Relaxed structures from a DFT study of these cases:
- a single Ru adatom on bare WC(0001), ending in W
- a 2-atom Ru cluster on bare WC(0001), ending in W
- a 3-atom Ru cluster on bare WC(0001), ending in W
- a 4-atom Ru cluster on bare WC(0001), ending in W
- a 5-atom Ru cluster on bare WC(0001), ending in W
- a 6-atom Ru cluster on bare WC(0001), ending in W

They can include metastable forms and reference structures, such as a clean host or a free molecule. Learned potentials proposed many of the starting structures, and made any amorphous part.

A slab (C36Ru5W48, net moment 1.1 μB), relaxed in PBEsol with the first 36 atoms held:
89
Lattice="10.0706 0 0 -5.0353 8.7213 0 0 0 27" pbc="T T F"
W 0 0 2
W 5.035 0 2
W 2.518 1.454 2
W 7.553 1.454 2
W 0 2.907 2
W 5.035 2.907 2
W -2.518 4.361 2
W 2.518 4.361 2
W 0 5.814 2
W 5.035 5.814 2
W -2.518 7.268 2
W 2.518 7.268 2
C 1.678 0 3.416
C 6.714 0 3.416
C -0.839 1.454 3.416
C 4.196 1.454 3.416
C 1.678 2.907 3.416
C 6.714 2.907 3.416
C -0.839 4.361 3.416
C 4.196 4.361 3.416
C -3.357 5.814 3.416
C 1.678 5.814 3.416
C -0.839 7.268 3.416
C 4.196 7.268 3.416
W 0 0 4.833
W 5.035 0 4.833
W 2.518 1.454 4.833
W 7.553 1.454 4.833
W 0 2.907 4.833
W 5.035 2.907 4.833
W -2.518 4.361 4.833
W 2.518 4.361 4.833
W 0 5.814 4.833
W 5.035 5.814 4.833
W -2.518 7.268 4.833
W 2.518 7.268 4.833
C 1.68 0.001 6.246
C 6.714 0.003 6.243
C -0.839 1.452 6.246
C 4.195 1.456 6.245
C 1.679 2.907 6.249
C 6.712 2.906 6.247
C -0.842 4.356 6.245
C 4.196 4.361 6.249
C -3.356 5.813 6.246
C 1.681 5.81 6.246
C -0.842 7.269 6.243
C 4.201 7.268 6.245
W 0.008 0.001 7.661
W 5.03 0.01 7.659
W 2.516 1.46 7.663
W 7.55 1.454 7.66
W -0.006 2.899 7.663
W 5.031 2.912 7.663
W 2.518 4.36 7.667
W 7.548 4.354 7.661
W -0.003 5.811 7.651
W 5.045 5.815 7.663
W -2.516 7.271 7.66
W 2.522 7.269 7.651
C 1.685 0.006 9.092
C 6.7 0.028 9.061
C 9.225 1.438 9.089
C 4.189 1.467 9.082
C 1.665 2.902 9.095
C 6.705 2.904 9.092
C -0.859 4.326 9.066
C 4.207 4.37 9.095
C -3.34 5.812 9.089
C 1.684 5.804 9.074
C -0.857 7.293 9.061
C 4.236 7.268 9.066
W 0.023 0.014 10.442
W 2.509 1.454 10.441
W 5.039 2.915 10.441
W 7.53 4.348 10.442
W -0.046 5.76 10.425
W 2.588 7.28 10.425
W 5.028 0.013 10.481
W 7.551 1.455 10.474
W 0 2.886 10.472
W 2.518 4.361 10.497
W 5.054 5.803 10.472
W -2.518 7.27 10.474
Ru -0.55 7.109 12.412
Ru 1.672 8.392 12.412
Ru 0.78 4.883 12.476
Ru 2.934 6.127 12.477
Ru 1.193 6.656 14.172

A slab (C36Ru6W48), relaxed in r2SCAN+rVV10 with the first 36 atoms held:
90
Lattice="10.0706 0 0 -5.0353 8.7213 0 0 0 27" pbc="T T F"
W 0 0 2
W 5.035 0 2
W 2.518 1.454 2
W 7.553 1.454 2
W 0 2.907 2
W 5.035 2.907 2
W -2.518 4.361 2
W 2.518 4.361 2
W 0 5.814 2
W 5.035 5.814 2
W -2.518 7.268 2
W 2.518 7.268 2
C 1.678 0 3.416
C 6.714 0 3.416
C -0.839 1.454 3.416
C 4.196 1.454 3.416
C 1.678 2.907 3.416
C 6.714 2.907 3.416
C -0.839 4.361 3.416
C 4.196 4.361 3.416
C -3.357 5.814 3.416
C 1.678 5.814 3.416
C -0.839 7.268 3.416
C 4.196 7.268 3.416
W 0 0 4.833
W 5.035 0 4.833
W 2.518 1.454 4.833
W 7.553 1.454 4.833
W 0 2.907 4.833
W 5.035 2.907 4.833
W -2.518 4.361 4.833
W 2.518 4.361 4.833
W 0 5.814 4.833
W 5.035 5.814 4.833
W -2.518 7.268 4.833
W 2.518 7.268 4.833
C 6.711 0.005 6.243
C 4.195 1.457 6.25
C 1.676 2.905 6.25
C -0.84 4.357 6.25
C -3.354 5.815 6.25
C 1.676 5.81 6.243
C 4.202 7.268 6.243
C -0.838 1.455 6.254
C 6.711 2.909 6.25
C 4.197 4.359 6.254
C -0.841 7.268 6.253
C -3.354 8.72 6.25
W 0.008 0 7.666
W 5.031 0.006 7.667
W 2.518 1.454 7.674
W 7.549 1.461 7.666
W -0.003 2.903 7.674
W 5.033 2.911 7.674
W -2.518 4.361 7.674
W 2.514 4.354 7.666
W -0.004 5.808 7.666
W 5.043 5.814 7.667
W -2.513 7.268 7.674
W 2.518 7.268 7.653
C 1.692 0.007 9.095
C 6.707 0.012 9.052
C -0.838 1.456 9.096
C 4.184 1.463 9.094
C 1.677 2.892 9.094
C 6.713 2.922 9.095
C -0.852 4.352 9.094
C 4.198 4.357 9.097
C -3.343 5.808 9.095
C 1.672 5.803 9.052
C -0.843 7.268 9.097
C 4.209 7.268 9.052
W 2.518 7.268 10.412
W 5.034 0.02 10.502
W 2.518 1.455 10.467
W 7.537 1.464 10.503
W -0.017 2.879 10.485
W 5.018 2.936 10.486
W 2.501 4.35 10.502
W -2.517 4.362 10.467
W -0.001 5.795 10.502
W 5.053 5.823 10.502
W -2.484 7.267 10.486
W -5.019 8.713 10.503
Ru 9.119 1.259 12.408
Ru 4.083 4.554 12.409
Ru 1.753 5.943 12.423
Ru -0.616 7.266 12.408
Ru 4.046 7.266 12.424
Ru 1.752 8.591 12.424

A slab (C36Ru6W48, net moment 4.1 μB), relaxed in r2SCAN+rVV10 with the first 36 atoms held:
90
Lattice="10.0706 0 0 -5.0353 8.7213 0 0 0 27" pbc="T T F"
W 0 0 2
W 5.035 0 2
W 2.518 1.454 2
W 7.553 1.454 2
W 0 2.907 2
W 5.035 2.907 2
W -2.518 4.361 2
W 2.518 4.361 2
W 0 5.814 2
W 5.035 5.814 2
W -2.518 7.268 2
W 2.518 7.268 2
C 1.678 0 3.416
C 6.714 0 3.416
C -0.839 1.454 3.416
C 4.196 1.454 3.416
C 1.678 2.907 3.416
C 6.714 2.907 3.416
C -0.839 4.361 3.416
C 4.196 4.361 3.416
C -3.357 5.814 3.416
C 1.678 5.814 3.416
C -0.839 7.268 3.416
C 4.196 7.268 3.416
W 0 0 4.833
W 5.035 0 4.833
W 2.518 1.454 4.833
W 7.553 1.454 4.833
W 0 2.907 4.833
W 5.035 2.907 4.833
W -2.518 4.361 4.833
W 2.518 4.361 4.833
W 0 5.814 4.833
W 5.035 5.814 4.833
W -2.518 7.268 4.833
W 2.518 7.268 4.833
C 1.679 0 6.249
C -0.837 1.453 6.248
C 1.681 2.907 6.248
C 6.713 2.909 6.246
C 4.196 4.362 6.248
C -3.358 5.816 6.247
C 1.678 5.814 6.249
C -0.84 7.266 6.248
C 4.195 7.269 6.249
C 1.678 8.72 6.248
C 4.194 1.453 6.251
C -0.838 4.362 6.251
W 0.005 0 7.671
W 2.522 1.455 7.674
W 7.553 1.453 7.668
W 0.008 2.905 7.67
W 5.034 2.911 7.666
W -2.52 4.364 7.666
W 2.518 4.362 7.669
W -0.004 5.811 7.674
W 5.031 5.822 7.664
W -2.519 7.268 7.669
W 2.515 7.264 7.671
W -0.002 8.714 7.67
C -0.824 1.448 9.084
C 4.189 1.45 9.095
C 1.697 2.912 9.086
C 6.706 2.921 9.064
C -0.832 4.365 9.095
C 4.185 4.377 9.083
C -3.366 5.832 9.083
C 1.675 5.804 9.096
C -0.853 7.253 9.086
C 4.194 7.271 9.085
C -3.347 8.719 9.096
C 1.676 8.705 9.084
W 5.025 5.831 10.447
W 2.52 1.441 10.49
W 7.552 1.455 10.469
W 0.035 2.903 10.496
W 5.015 2.935 10.492
W -2.531 4.392 10.492
W 2.526 4.37 10.46
W 0.01 5.806 10.49
W 2.51 7.247 10.493
W -2.53 7.266 10.46
W -5.013 8.717 10.493
W -0.014 8.689 10.496
Ru 6.73 0.082 12.428
Ru 4.486 1.472 12.438
Ru 9.152 1.48 12.428
Ru -1 4.118 12.438
Ru 6.736 2.867 12.466
Ru 7.513 1.522 14.321

A slab (C36Ru6W48), relaxed in RPBE with the first 36 atoms held:
90
Lattice="10.0706 0 0 -5.0353 8.7213 0 0 0 27" pbc="T T F"
W 0 0 2
W 5.035 0 2
W 2.518 1.454 2
W 7.553 1.454 2
W 0 2.907 2
W 5.035 2.907 2
W -2.518 4.361 2
W 2.518 4.361 2
W 0 5.814 2
W 5.035 5.814 2
W -2.518 7.268 2
W 2.518 7.268 2
C 1.678 0 3.416
C 6.714 0 3.416
C -0.839 1.454 3.416
C 4.196 1.454 3.416
C 1.678 2.907 3.416
C 6.714 2.907 3.416
C -0.839 4.361 3.416
C 4.196 4.361 3.416
C -3.357 5.814 3.416
C 1.678 5.814 3.416
C -0.839 7.268 3.416
C 4.196 7.268 3.416
W 0 0 4.833
W 5.035 0 4.833
W 2.518 1.454 4.833
W 7.553 1.454 4.833
W 0 2.907 4.833
W 5.035 2.907 4.833
W -2.518 4.361 4.833
W 2.518 4.361 4.833
W 0 5.814 4.833
W 5.035 5.814 4.833
W -2.518 7.268 4.833
W 2.518 7.268 4.833
C 6.711 0.004 6.262
C -0.839 1.454 6.272
C 4.196 1.456 6.268
C 1.676 2.906 6.268
C 6.712 2.909 6.268
C -0.839 4.358 6.268
C 4.197 4.36 6.272
C -3.355 5.816 6.268
C 1.676 5.81 6.262
C -0.84 7.268 6.272
C 4.201 7.268 6.263
C -3.355 8.72 6.268
W 0.007 0.001 7.703
W 5.031 0.006 7.703
W 2.518 1.454 7.706
W 7.55 1.46 7.703
W -0.002 2.904 7.707
W 5.033 2.91 7.707
W -2.518 4.361 7.706
W 2.515 4.354 7.703
W -0.004 5.809 7.703
W 5.042 5.813 7.703
W -2.514 7.268 7.707
W 2.518 7.268 7.694
C 1.692 0.006 9.145
C 6.708 0.01 9.108
C -0.837 1.457 9.15
C 4.184 1.463 9.145
C 1.677 2.892 9.144
C 6.712 2.922 9.145
C -0.852 4.352 9.144
C 4.198 4.356 9.15
C -3.343 5.808 9.145
C 1.673 5.804 9.108
C -0.844 7.268 9.15
C 4.208 7.268 9.108
W 2.518 1.454 10.529
W -0.013 2.885 10.549
W 5.023 2.929 10.549
W -2.517 4.361 10.529
W -2.493 7.268 10.549
W 2.518 7.268 10.494
W 5.03 0.019 10.573
W 7.539 1.468 10.573
W 2.504 4.347 10.573
W -0.005 5.795 10.573
W 5.054 5.819 10.573
W -5.016 8.716 10.573
Ru 9.137 1.29 12.512
Ru 4.101 4.524 12.512
Ru 1.741 5.922 12.532
Ru -0.651 7.267 12.512
Ru 4.072 7.267 12.532
Ru 1.74 8.613 12.532

A slab (C36Ru6W48), relaxed in PBEsol with the first 36 atoms held:
90
Lattice="10.0706 0 0 -5.0353 8.7213 0 0 0 27" pbc="T T F"
W 0 0 2
W 5.035 0 2
W 2.518 1.454 2
W 7.553 1.454 2
W 0 2.907 2
W 5.035 2.907 2
W -2.518 4.361 2
W 2.518 4.361 2
W 0 5.814 2
W 5.035 5.814 2
W -2.518 7.268 2
W 2.518 7.268 2
C 1.678 0 3.416
C 6.714 0 3.416
C -0.839 1.454 3.416
C 4.196 1.454 3.416
C 1.678 2.907 3.416
C 6.714 2.907 3.416
C -0.839 4.361 3.416
C 4.196 4.361 3.416
C -3.357 5.814 3.416
C 1.678 5.814 3.416
C -0.839 7.268 3.416
C 4.196 7.268 3.416
W 0 0 4.833
W 5.035 0 4.833
W 2.518 1.454 4.833
W 7.553 1.454 4.833
W 0 2.907 4.833
W 5.035 2.907 4.833
W -2.518 4.361 4.833
W 2.518 4.361 4.833
W 0 5.814 4.833
W 5.035 5.814 4.833
W -2.518 7.268 4.833
W 2.518 7.268 4.833
C 1.682 -0.001 6.245
C 6.711 0.005 6.237
C -0.838 1.455 6.248
C 4.195 1.457 6.245
C 1.676 2.905 6.245
C 6.711 2.91 6.245
C -0.84 4.357 6.245
C 4.197 4.359 6.248
C -3.354 5.815 6.245
C 1.676 5.809 6.237
C -0.841 7.268 6.248
C 4.202 7.268 6.237
W 2.518 7.268 7.643
W 0.008 0.001 7.658
W 5.03 0.007 7.658
W 2.518 1.454 7.666
W 7.55 1.461 7.658
W -0.002 2.903 7.666
W 5.033 2.911 7.666
W -2.518 4.361 7.666
W 2.514 4.353 7.658
W -0.005 5.808 7.658
W 5.043 5.813 7.658
W -2.513 7.268 7.666
C 6.707 0.012 9.038
C 1.671 5.802 9.038
C 4.21 7.268 9.038
C 1.695 0.006 9.084
C -0.838 1.456 9.083
C 4.183 1.465 9.084
C 1.675 2.89 9.084
C 6.71 2.924 9.084
C -0.852 4.349 9.084
C 4.197 4.358 9.083
C -3.341 5.809 9.084
C -0.842 7.268 9.083
W 2.518 1.454 10.45
W -2.517 4.361 10.45
W 2.518 7.268 10.392
W 5.035 0.022 10.484
W 7.534 1.464 10.484
W -0.018 2.875 10.47
W 5.017 2.939 10.47
W 2.499 4.35 10.484
W 0 5.793 10.484
W 5.054 5.825 10.484
W -2.481 7.268 10.47
W -5.017 8.711 10.484
Ru 9.113 1.249 12.38
Ru 4.078 4.565 12.38
Ru 1.752 5.942 12.394
Ru -0.604 7.267 12.38
Ru 4.048 7.267 12.394
Ru 1.752 8.593 12.394

A slab (C36Ru6W48, net moment 1.6 μB), relaxed in RPBE with the first 36 atoms held:
90
Lattice="10.0706 0 0 -5.0353 8.7213 0 0 0 27" pbc="T T F"
W 0 0 2
W 5.035 0 2
W 2.518 1.454 2
W 7.553 1.454 2
W 0 2.907 2
W 5.035 2.907 2
W -2.518 4.361 2
W 2.518 4.361 2
W 0 5.814 2
W 5.035 5.814 2
W -2.518 7.268 2
W 2.518 7.268 2
C 1.678 0 3.416
C 6.714 0 3.416
C -0.839 1.454 3.416
C 4.196 1.454 3.416
C 1.678 2.907 3.416
C 6.714 2.907 3.416
C -0.839 4.361 3.416
C 4.196 4.361 3.416
C -3.357 5.814 3.416
C 1.678 5.814 3.416
C -0.839 7.268 3.416
C 4.196 7.268 3.416
W 0 0 4.833
W 5.035 0 4.833
W 2.518 1.454 4.833
W 7.553 1.454 4.833
W 0 2.907 4.833
W 5.035 2.907 4.833
W -2.518 4.361 4.833
W 2.518 4.361 4.833
W 0 5.814 4.833
W 5.035 5.814 4.833
W -2.518 7.268 4.833
W 2.518 7.268 4.833
C 1.679 0.001 6.268
C -0.837 1.453 6.266
C 4.195 1.454 6.27
C 1.68 2.907 6.267
C 6.713 2.908 6.264
C -0.839 4.362 6.269
C 4.196 4.362 6.267
C -3.358 5.815 6.267
C 1.678 5.814 6.268
C -0.84 7.266 6.267
C 4.196 7.268 6.267
C 1.678 8.72 6.265
W 0.005 0 7.704
W 2.522 1.456 7.709
W 7.554 1.452 7.703
W 0.007 2.906 7.705
W 5.035 2.91 7.702
W 2.518 4.363 7.705
W 7.551 4.362 7.702
W -0.004 5.812 7.709
W 5.032 5.821 7.699
W -2.519 7.269 7.705
W 2.515 7.264 7.704
W -0.002 8.714 7.705
C 1.682 0 9.149
C -0.819 1.448 9.133
C 4.192 1.452 9.144
C 1.692 2.914 9.14
C 6.71 2.914 9.118
C -0.836 4.363 9.144
C 4.187 4.373 9.138
C -3.363 5.829 9.138
C 1.676 5.811 9.149
C -0.852 7.26 9.139
C 4.194 7.271 9.135
C 1.673 8.7 9.133
W 7.563 1.436 10.529
W 2.525 4.374 10.529
W 5.024 5.834 10.508
W -2.533 7.268 10.529
W 2.528 1.451 10.56
W 0.026 2.912 10.565
W 5.025 2.936 10.563
W 7.533 4.384 10.563
W -0.003 5.804 10.56
W 2.514 7.252 10.557
W -5.019 8.717 10.557
W -0.017 8.702 10.565
Ru 4.393 1.475 12.517
Ru -0.956 4.201 12.517
Ru 6.688 0.099 12.565
Ru 9.159 1.525 12.564
Ru 6.773 2.805 12.561
Ru 7.585 1.398 14.454

A slab (C36Ru6W48), relaxed in PBEsol with the first 36 atoms held:
90
Lattice="10.0706 0 0 -5.0353 8.7213 0 0 0 27" pbc="T T F"
W 0 0 2
W 5.035 0 2
W 2.518 1.454 2
W 7.553 1.454 2
W 0 2.907 2
W 5.035 2.907 2
W -2.518 4.361 2
W 2.518 4.361 2
W 0 5.814 2
W 5.035 5.814 2
W -2.518 7.268 2
W 2.518 7.268 2
C 1.678 0 3.416
C 6.714 0 3.416
C -0.839 1.454 3.416
C 4.196 1.454 3.416
C 1.678 2.907 3.416
C 6.714 2.907 3.416
C -0.839 4.361 3.416
C 4.196 4.361 3.416
C -3.357 5.814 3.416
C 1.678 5.814 3.416
C -0.839 7.268 3.416
C 4.196 7.268 3.416
W 0 0 4.833
W 5.035 0 4.833
W 2.518 1.454 4.833
W 7.553 1.454 4.833
W 0 2.907 4.833
W 5.035 2.907 4.833
W -2.518 4.361 4.833
W 2.518 4.361 4.833
W 0 5.814 4.833
W 5.035 5.814 4.833
W -2.518 7.268 4.833
W 2.518 7.268 4.833
C 1.679 0.001 6.245
C -0.836 1.452 6.241
C 4.194 1.453 6.246
C 1.681 2.907 6.244
C 6.713 2.908 6.239
C -0.838 4.362 6.246
C 4.195 4.363 6.243
C -3.358 5.816 6.243
C 1.677 5.814 6.245
C -0.841 7.265 6.243
C 4.196 7.268 6.244
C 1.678 8.718 6.241
W 2.522 1.456 7.668
W 7.554 1.451 7.655
W 0.009 2.906 7.659
W 5.035 2.911 7.656
W 2.518 4.364 7.664
W 7.55 4.363 7.656
W -0.005 5.812 7.668
W 5.031 5.822 7.657
W -2.52 7.269 7.664
W 2.515 7.262 7.662
W -5.029 8.72 7.662
W -0.003 8.713 7.659
C 6.711 2.912 9.046
C 1.683 0.002 9.089
C -0.814 1.447 9.062
C 4.191 1.452 9.074
C 1.696 2.916 9.077
C -0.835 4.364 9.073
C 4.184 4.376 9.075
C -3.365 5.832 9.075
C 1.674 5.811 9.089
C -0.856 7.257 9.077
C 4.194 7.272 9.074
C 1.672 8.697 9.062
W 7.566 1.431 10.435
W 2.526 4.376 10.449
W 5.023 5.835 10.426
W -2.535 7.268 10.449
W 0.014 -0.001 10.475
W 2.537 1.453 10.481
W 0.024 2.914 10.47
W 5.029 2.938 10.472
W 7.53 4.382 10.472
W -0.01 5.797 10.481
W 2.511 7.255 10.475
W -0.018 8.703 10.471
Ru 6.674 0.116 12.429
Ru 4.426 1.466 12.379
Ru 9.152 1.547 12.429
Ru 6.774 2.803 12.403
Ru -0.965 4.169 12.379
Ru 7.597 1.381 14.229
